Relaxed surfaces of LaSiP2As (Pna21)

Miller indices refer to the conventional cell with roughly a = 6.0 Å, b = 26.1 Å, c = 5.9 Å. A slab's termination, or an adsorbate's site, needn't be the most stable one. Unless it was free, the lattice is the bulk crystal's, which may come from another functional.

A (110) slab (16 As, 16 La, 32 P and 16 Si atoms), relaxed in r2SCAN:
80
Lattice="5.8581 0 0 0 26.5625 0 0 0 29.0742" pbc="T T F"
P 2.752 19.416 7.651
P 5.84 16.994 8.082
Si 0.714 18.972 8.244
La 2.909 16.53 8.633
P 5.855 24.144 9.644
Si 3.338 19.831 9.765
P 5.582 20.14 9.818
La 2.921 24.905 9.787
P 2.745 6.824 10.213
P 2.713 21.935 10.376
As 1.248 14.565 10.522
As 4.616 14.565 10.529
Si 0.465 22.184 10.472
As 1.251 0.956 10.611
As 4.614 0.967 10.598
P 5.834 4.415 10.619
La 2.901 3.779 10.929
Si 0.744 6.362 10.892
P 2.915 18.096 11.068
La 5.841 17.341 11.281
La 2.927 12.169 12.044
P 0.006 11.402 12.149
Si 3.352 7.104 12.343
P 5.595 7.417 12.535
Si 3.385 22.468 12.468
La 5.847 25.38 12.512
P 5.636 22.311 12.607
P 2.91 24.605 12.673
As 4.186 1.644 12.924
As 1.676 1.653 12.931
As 1.687 14.97 12.903
As 4.194 14.973 12.91
P 2.718 9.21 12.971
Si 0.471 9.495 13.094
P 2.913 5.276 13.525
La 5.838 4.462 13.754
P 2.715 20.846 13.862
P 5.849 18.596 14.025
Si 0.466 20.743 14.068
La 2.93 17.797 14.192
La 0.001 12.846 14.883
Si 3.395 9.9 15.006
P 2.92 12.047 15.049
P 5.644 9.796 15.212
La 2.909 26.181 15.32
P 5.842 25.367 15.549
Si 3.4 21.147 15.981
As 4.605 2.427 16.143
P 5.647 21.432 16.103
As 1.257 2.437 16.15
As 1.265 15.669 16.164
As 4.616 15.673 16.171
P 5.839 6.038 16.402
P 2.707 8.331 16.467
P 2.666 23.225 16.54
La 2.918 5.263 16.562
Si 0.456 8.175 16.606
Si 0.423 23.538 16.731
P 2.935 19.241 16.925
La 5.856 18.474 17.031
La 2.912 13.302 17.793
P 5.844 12.547 18.007
La 5.831 0.301 18.145
Si 3.673 24.281 18.182
As 1.685 3.114 18.476
As 4.18 3.124 18.463
As 1.687 16.078 18.546
P 2.904 26.228 18.455
Si 3.394 8.459 18.602
As 4.177 16.077 18.552
P 5.642 8.708 18.699
P 5.674 23.819 18.861
La 5.85 5.737 19.287
P 2.653 10.503 19.257
Si 0.409 10.812 19.309
P 2.926 6.499 19.43
La 5.838 14.113 20.441
Si 3.643 11.671 20.83
P 2.911 13.648 20.992
P 5.681 11.227 21.424

A (110) slab (16 As, 16 La, 32 P and 16 Si atoms), relaxed in r2SCAN:
80
Lattice="5.8581 0 0 0 26.5625 0 0 0 26.3919" pbc="T T F"
P 5.645 9.832 7.818
P 2.924 12.217 8.068
P 5.643 21.344 8.064
La 0 12.84 8.245
P 0.01 25.434 8.203
Si 3.607 10.214 8.348
La 2.941 26.257 8.351
Si 3.655 21.235 8.846
P 2.662 23.259 8.868
Si 0.379 23.36 8.911
As 1.281 2.382 9.199
As 4.637 2.388 9.189
P 2.664 8.36 9.18
As 1.267 15.775 9.15
As 4.635 15.757 9.158
P 0.029 6.064 9.333
Si 0.387 8.238 9.323
P 2.941 19.345 9.479
La 2.954 5.225 9.591
La 0.008 18.643 9.671
La 2.921 13.505 10.906
P 5.611 23.653 11.046
Si 3.359 23.862 10.952
La 0.01 0.185 11.055
P 5.837 12.75 11.094
P 2.929 25.994 11.235
Si 3.371 8.528 11.338
P 5.618 8.75 11.416
As 1.705 3.029 11.53
As 4.215 3.025 11.526
As 1.682 16.282 11.521
As 4.219 16.28 11.525
P 2.675 10.603 11.927
Si 0.423 10.801 12.018
P 2.933 6.597 12.279
P 2.677 22.177 12.28
La 0.017 5.811 12.439
P 5.843 19.883 12.405
Si 0.42 22.042 12.441
La 2.927 19.098 12.594
La 5.856 14.265 13.797
La 2.947 0.99 13.953
Si 3.349 11.321 13.951
P 2.914 13.48 13.987
P 0.004 0.204 14.113
P 5.606 11.186 14.112
Si 3.352 22.562 14.374
P 5.604 22.76 14.464
As 1.286 3.776 14.866
As 4.634 3.771 14.862
As 1.29 17.083 14.867
As 4.611 17.081 14.87
P 2.689 24.613 14.976
Si 0.441 24.835 15.054
P 0 7.369 15.156
La 2.939 6.615 15.337
P 2.682 9.71 15.346
P 2.908 20.613 15.298
Si 0.43 9.501 15.44
La 5.85 19.858 15.486
La 2.937 14.72 16.721
La 0.025 1.576 16.801
P 0.012 14.018 16.913
P 2.958 0.737 17.059
Si 3.316 25.125 17.069
As 1.708 4.413 17.203
As 4.211 4.418 17.193
As 1.706 17.606 17.234
As 4.196 17.588 17.242
P 5.593 25.003 17.212
Si 3.308 10.003 17.481
P 5.591 10.105 17.524
Si 0.726 12.128 17.546
La 0.012 7.106 18.04
Si 0.678 23.149 18.044
La 2.93 20.523 18.147
P 2.939 7.929 18.189
P 2.714 12.019 18.328
P 5.853 21.146 18.324
P 2.716 23.531 18.574

A (100) slab (16 As, 16 La, 32 P and 16 Si atoms), relaxed in r2SCAN:
80
Lattice="5.8581 0 0 0 25.8735 0 0 0 30.5581" pbc="T T F"
P 5.84 22.796 7.88
P 2.753 20.339 7.995
La 2.91 23.369 8.318
Si 0.714 20.904 8.474
As 1.243 25.683 9.73
As 4.612 25.691 9.735
Si 3.34 20.404 10.149
P 5.583 20.117 10.269
P 5.834 3.174 10.514
La 2.902 2.496 10.681
P 2.745 5.616 10.658
P 0.002 16.177 10.983
P 2.913 22.381 11.04
La 5.838 23.16 11.085
Si 0.743 5.013 11.214
P 2.716 18.49 11.21
La 2.927 15.463 11.289
Si 0.468 18.271 11.361
As 4.184 25.844 12.145
As 1.673 25.851 12.143
As 1.259 13.089 12.674
As 4.621 13.078 12.667
Si 3.351 5.413 12.797
P 5.595 5.671 13.052
Si 3.384 18.439 13.368
P 2.915 3.369 13.547
P 5.634 18.622 13.47
La 5.841 2.524 13.591
P 0.006 9.637 13.555
La 2.926 10.418 13.617
P 2.716 7.323 13.876
P 2.911 16.399 14.039
P 5.844 22.561 14.033
La 2.925 23.379 14.023
Si 0.47 7.572 14.059
La 5.85 15.608 14.052
P 2.712 20.329 14.368
Si 0.463 20.477 14.545
As 1.687 12.954 15.088
As 4.194 12.959 15.084
As 1.265 0.022 15.474
As 4.616 0.018 15.47
Si 3.393 7.54 16.013
P 5.641 7.392 16.19
La 2.921 2.671 16.506
P 5.84 3.462 16.519
P 2.915 9.625 16.525
La 5.854 10.442 16.535
Si 3.399 20.509 16.499
P 5.645 20.26 16.682
La 5.855 23.355 16.941
La 2.912 15.461 16.967
P 5.844 16.306 17.011
P 2.935 22.574 17.003
P 2.705 5.686 17.088
Si 0.455 5.502 17.19
P 2.666 18.608 17.506
Si 0.422 18.349 17.761
As 1.692 0.141 17.891
As 4.188 0.152 17.884
As 1.255 12.907 18.414
As 4.602 12.914 18.415
Si 3.397 5.334 19.197
La 5.856 2.527 19.269
P 5.645 5.554 19.348
Si 3.672 17.95 19.344
P 5.842 9.444 19.518
La 2.909 10.223 19.473
P 2.931 3.24 19.575
La 5.831 15.433 19.877
P 5.674 18.553 19.9
P 2.905 16.111 20.044
P 2.654 7.18 20.289
Si 0.41 7.468 20.41
As 4.172 12.746 20.828
As 1.683 12.754 20.824
Si 3.643 7.968 22.084
La 5.839 10.433 22.24
P 5.682 7.402 22.563
P 2.911 9.86 22.678

A (120) slab (16 As, 16 La, 32 P and 16 Si atoms), relaxed in r2SCAN with the first 32 atoms held:
80
Lattice="5.8581 0 0 0 28.5298 0 0 0 25.1772" pbc="T T F"
La 0.012 17.069 10.826
La 0.01 2.742 11.046
As 1.701 5.615 10.958
As 4.209 5.62 10.959
P 2.931 9.278 11.16
P 2.931 16.338 11.194
P 2.93 23.678 11.267
P 2.93 2.068 11.366
La 0.012 8.526 11.482
As 1.279 20.117 11.457
As 4.63 20.114 11.462
Si 3.39 14.24 11.638
La 0.01 22.999 11.576
Si 3.38 28.48 11.717
P 5.644 14.135 11.833
P 5.635 28.34 11.906
P 2.706 12.853 13.271
P 2.715 27.058 13.344
Si 0.451 12.713 13.46
Si 0.461 26.953 13.539
La 2.939 18.194 13.602
La 2.941 4.137 13.695
As 1.701 21.079 13.715
As 4.209 21.076 13.72
P 0.001 10.595 13.811
P 0.001 17.515 13.91
P 0.002 3.385 14.018
P 0.002 24.855 13.984
La 2.939 9.922 14.131
As 1.279 7.043 14.218
As 4.63 7.048 14.219
La 2.941 24.124 14.351
P 2.741 10.283 7.594
P 2.76 24.496 7.658
Si 0.732 9.93 8.315
P 5.843 7.961 8.387
La 2.944 15.849 8.366
Si 0.741 24.172 8.364
La 2.937 1.676 8.521
P 0.017 15.112 8.48
P 5.841 22.215 8.513
P 0.013 0.903 8.56
La 2.915 7.408 8.736
As 4.091 18.797 8.69
As 1.278 4.509 8.807
As 4.626 4.521 8.802
As 1.8 18.795 8.766
La 2.913 21.676 9.01
Si 3.338 10.897 9.658
P 5.587 11.268 9.739
Si 3.341 25.214 9.689
P 5.589 25.581 9.713
P 2.714 13.117 9.789
Si 0.461 13.422 9.812
P 2.713 27.432 9.823
Si 0.46 27.722 9.851
Si 3.389 13.471 15.326
P 2.658 1.395 15.438
P 5.643 13.761 15.354
Si 3.39 27.771 15.365
P 5.643 28.076 15.388
Si 0.409 1.766 15.519
P 2.659 15.612 15.464
Si 0.412 15.979 15.488
La 5.842 19.517 16.167
La 5.844 5.256 16.441
As 1.697 8.142 16.375
As 4.207 8.154 16.37
As 4.729 22.398 16.411
As 1.162 22.396 16.487
P 2.942 11.76 16.617
La 0.008 10.987 16.656
P 2.912 18.978 16.664
P 2.946 26.081 16.697
P 2.914 4.702 16.791
Si 3.67 17.021 16.814
La 0.014 25.344 16.811
Si 3.661 2.733 16.862
P 5.689 16.697 17.519
P 5.67 2.38 17.584

A (130) slab (24 As, 24 La, 48 P and 24 Si atoms), relaxed in r2SCAN:
120
Lattice="5.8581 0 0 0 31.5371 0 0 0 32.5387" pbc="T T F"
P 2.742 15.05 8.137
P 0.031 20.098 8.259
La 2.943 20.37 8.254
Si 0.745 14.844 8.948
P 5.835 12.937 9.39
La 2.908 12.394 9.862
Si 0.421 18.6 9.857
P 2.667 18.17 9.966
Si 3.363 15.966 10.061
P 5.588 16.445 10.075
As 1.256 9.629 10.446
As 4.625 9.636 10.43
As 1.238 25.429 10.524
As 4.652 25.41 10.538
P 2.767 0.746 10.583
La 2.931 6.812 10.569
La 0.019 22.502 10.626
P 0.013 6.045 10.672
P 2.941 21.719 10.769
Si 0.747 0.6 11.338
Si 3.388 19.668 11.528
P 5.635 19.61 11.747
P 2.937 14.716 11.82
P 5.828 30.263 11.904
P 2.722 4.142 12.099
Si 0.471 4.439 12.099
P 5.59 2.298 12.294
La 0 14.031 12.343
Si 3.349 1.919 12.388
As 1.686 11.086 12.419
As 4.201 11.078 12.415
As 1.703 26.727 12.53
As 4.184 26.742 12.519
La 2.892 29.769 12.488
La 5.856 8.226 12.936
La 2.936 23.951 12.975
P 2.921 7.544 13.36
P 2.692 18.624 13.386
P 5.846 23.297 13.408
Si 0.437 18.487 13.6
Si 3.386 5.436 13.837
P 5.64 5.353 14.022
P 2.92 0.763 14.234
P 0.001 16.445 14.253
La 5.839 0.142 14.703
La 2.937 15.814 14.716
Si 0.459 21.925 15.039
P 2.707 21.714 15.053
As 1.272 13.012 15.248
As 4.626 13.012 15.247
La 2.93 10.086 15.279
Si 3.39 19.598 15.289
P 5.64 19.782 15.303
La 0 25.797 15.296
As 1.26 28.833 15.251
As 4.603 28.832 15.257
P 2.714 4.402 15.715
P 5.846 9.405 15.739
P 2.917 25.125 15.818
Si 0.459 4.338 15.903
Si 3.388 23.156 16.636
P 5.846 2.369 16.721
P 2.917 18.088 16.8
P 5.643 23.092 16.824
La 2.929 1.696 17.243
P 2.711 7.711 17.235
Si 0.461 7.896 17.25
As 1.697 14.482 17.292
As 4.201 14.481 17.291
La 0.001 17.408 17.26
As 1.674 30.199 17.281
As 4.189 30.198 17.288
Si 3.388 5.569 17.499
P 5.637 5.78 17.486
La 0.008 11.679 17.822
La 2.91 27.351 17.836
P 2.93 11.049 18.286
P 5.849 26.73 18.305
P 2.711 22.141 18.517
Si 0.457 22.058 18.702
Si 3.366 9.006 18.939
P 2.917 4.196 19.13
P 5.621 8.87 19.152
P 5.85 19.95 19.178
La 0.007 3.543 19.563
La 2.927 19.268 19.603
As 1.255 0.752 20.02
As 4.632 0.767 20.009
As 1.272 16.415 20.124
As 4.615 16.408 20.12
La 5.821 29.262 20.051
La 2.929 13.462 20.195
P 2.661 25.195 20.245
Si 0.42 25.575 20.151
Si 3.4 23.055 20.44
P 5.651 23.351 20.439
P 2.899 28.768 20.634
P 0.008 12.777 20.719
P 2.706 7.884 20.791
Si 0.459 7.826 21.01
Si 3.676 26.894 21.201
P 0.012 5.775 21.77
La 2.948 4.992 21.912
P 2.942 21.448 21.867
As 1.723 2.084 22.001
As 4.167 2.064 22.015
La 0.002 20.682 21.97
P 5.696 26.747 21.956
As 1.696 17.858 22.109
As 4.185 17.865 22.093
P 2.659 11.049 22.464
Si 0.434 11.527 22.478
P 5.596 9.324 22.573
Si 3.35 8.894 22.682
La 5.837 15.1 22.677
P 2.906 14.557 23.149
Si 3.674 12.649 23.59
La 0.014 7.124 24.285
P 2.96 7.395 24.279
P 5.672 12.443 24.402
